Relaxed structures: Hg0.3125Mg0.6875Se0.25Te0.75/In0.8125Al0.1875Sb on Cd0.3125Mg0.6875Te(110)

Each layer is strained to the substrate's lattice, and an alloy is one quasirandom cell.

Bulk Hg0.3125Mg0.6875Se0.25Te0.75, strained in its (110) plane (5 Hg, 11 Mg, 4 Se and 12 Te atoms), relaxed in r2SCAN+rVV10:
32
Lattice="9.1585 0 0 0 12.952 0 0 0 8.8398" pbc="T T T"
Hg 9.145 0.052 1.11
Te 2.197 4.883 1.13
Te 6.971 4.86 1.08
Hg 4.579 6.426 1.102
Te 2.279 11.328 1.12
Te 6.864 11.309 1.139
Mg 4.578 12.907 1.084
Mg 0.002 6.641 1.241
Te 4.578 1.542 3.343
Hg 2.219 3.093 3.314
Hg 6.943 3.139 3.34
Se 0.025 8.188 3.342
Se 0.005 1.54 3.386
Te 4.546 8.195 3.358
Mg 6.987 9.619 3.368
Mg 2.154 9.758 3.447
Mg 9.157 6.582 5.39
Mg 0.113 0.056 5.549
Te 2.235 4.909 5.49
Mg 4.582 6.416 5.497
Se 2.219 11.386 5.508
Te 6.924 11.405 5.509
Mg 4.453 12.781 5.536
Te 6.93 4.896 5.565
Mg 2.243 9.826 7.6
Te 4.614 1.605 7.694
Se 9.149 1.581 7.674
Mg 7.04 3.111 7.709
Hg 2.221 3.169 7.725
Te 0.017 8.142 7.714
Te 4.535 8.174 7.667
Mg 6.872 9.711 7.706

A superlattice of the two layers (6 Al, 10 Hg, 26 In, 22 Mg, 32 Sb, 8 Se and 24 Te atoms), relaxed in r2SCAN:
128
Lattice="9.1585 0 0 0 12.952 0 0 0 35.8974" pbc="T T T"
Hg 4.568 6.54 0.936
Hg 9.128 0.174 0.976
Mg 4.582 12.842 1.042
Te 6.883 4.749 1.071
Te 2.249 4.833 1.147
Te 2.248 11.301 1.202
Te 6.884 11.265 1.175
Mg 9.144 6.497 1.281
Te 4.554 1.42 3.341
Hg 2.198 2.988 3.313
Hg 6.94 2.974 3.346
Se 0.01 1.427 3.445
Se 0.013 8.056 3.375
Te 4.552 8.099 3.368
Mg 6.989 9.508 3.357
Mg 2.153 9.62 3.467
Mg 9.146 6.471 5.434
Te 2.24 4.827 5.478
Te 6.923 4.782 5.541
Mg 4.592 6.321 5.501
Se 2.211 11.269 5.513
Te 6.925 11.306 5.486
Mg 4.44 12.653 5.529
Mg 0.114 12.903 5.575
Mg 2.263 9.724 7.603
Te 4.605 1.487 7.683
Se 9.147 1.484 7.683
Mg 7.026 2.986 7.692
Hg 2.223 3.083 7.707
Te 0.021 8.057 7.726
Te 4.552 8.08 7.667
Mg 6.881 9.628 7.687
Te 6.967 4.754 9.89
Hg 4.581 6.339 9.945
Mg 4.562 12.828 9.935
Te 2.204 4.784 9.965
Te 2.284 11.223 9.955
Te 6.847 11.222 9.954
Hg 9.144 12.899 9.95
Mg 0.002 6.522 10.06
Te 4.575 1.441 12.205
Se 0.007 1.451 12.217
Hg 2.223 3.012 12.169
Hg 6.938 3.051 12.16
Se 0.02 8.071 12.158
Te 4.566 8.086 12.224
Mg 6.998 9.527 12.162
Mg 2.162 9.618 12.249
Mg 0.002 6.453 14.195
Mg 4.581 6.284 14.347
Se 2.219 11.268 14.287
Te 6.932 11.306 14.302
Mg 0.125 12.905 14.346
Te 2.231 4.803 14.352
Te 6.934 4.78 14.408
Mg 4.446 12.649 14.376
Mg 2.273 9.755 16.398
Se 0.023 1.469 16.487
Te 4.58 1.526 16.514
Mg 7.039 2.954 16.528
Te 0.024 8.07 16.49
Te 4.552 8.082 16.517
Mg 6.879 9.648 16.516
Hg 2.211 3.221 16.764
Sb 6.875 4.787 18.698
Sb 2.292 11.341 18.698
Sb 6.872 11.347 18.721
In 0.006 0.028 18.807
Sb 2.277 4.921 18.884
In 4.631 6.464 18.898
In 9.099 6.489 18.919
In 4.579 12.937 18.929
Sb 9.145 1.76 21.045
In 6.838 3.391 21.14
Sb 9.146 8.236 21.128
In 2.326 9.841 21.084
In 6.836 9.861 21.094
Sb 4.601 1.654 21.201
In 2.326 3.316 21.183
Sb 4.596 8.12 21.192
In 9.143 0.123 23.338
Al 4.597 0.132 23.404
Sb 2.378 5.044 23.404
Al 4.597 6.562 23.39
In 9.139 6.555 23.393
Sb 2.381 11.542 23.367
Sb 6.778 11.517 23.377
Sb 6.78 4.968 23.491
Sb 4.665 1.73 25.578
Sb 9.07 1.817 25.606
In 2.314 3.331 25.64
Al 6.841 3.338 25.639
Sb 4.577 8.133 25.561
In 2.319 9.828 25.612
In 6.841 9.815 25.62
Sb 0.003 8.223 25.654
In 4.593 0.118 27.912
In 9.144 0.127 27.887
Sb 2.294 4.94 27.945
Sb 6.859 4.864 27.86
In 4.595 6.551 27.901
In 9.138 6.559 27.937
Sb 2.296 11.438 27.927
Sb 6.862 11.414 27.934
Sb 0.002 1.742 30.205
In 6.843 9.813 30.249
Sb 4.58 1.646 30.288
In 2.322 3.337 30.253
In 6.84 3.338 30.251
Sb 4.591 8.108 30.269
Sb 9.154 8.199 30.251
In 2.322 9.823 30.26
In 9.148 0.121 32.501
Al 4.597 0.172 32.523
Sb 2.373 5.055 32.488
Al 4.599 6.555 32.461
Sb 6.775 11.534 32.487
Sb 2.388 11.554 32.522
Sb 6.785 4.972 32.575
In 9.138 6.581 32.561
Sb 4.581 8.133 34.613
Sb 4.69 1.655 34.748
Sb 9.068 1.853 34.723
In 2.365 3.269 34.66
Al 6.807 3.32 34.704
In 2.264 9.751 34.689
In 6.891 9.754 34.66
Sb 9.152 8.127 34.896
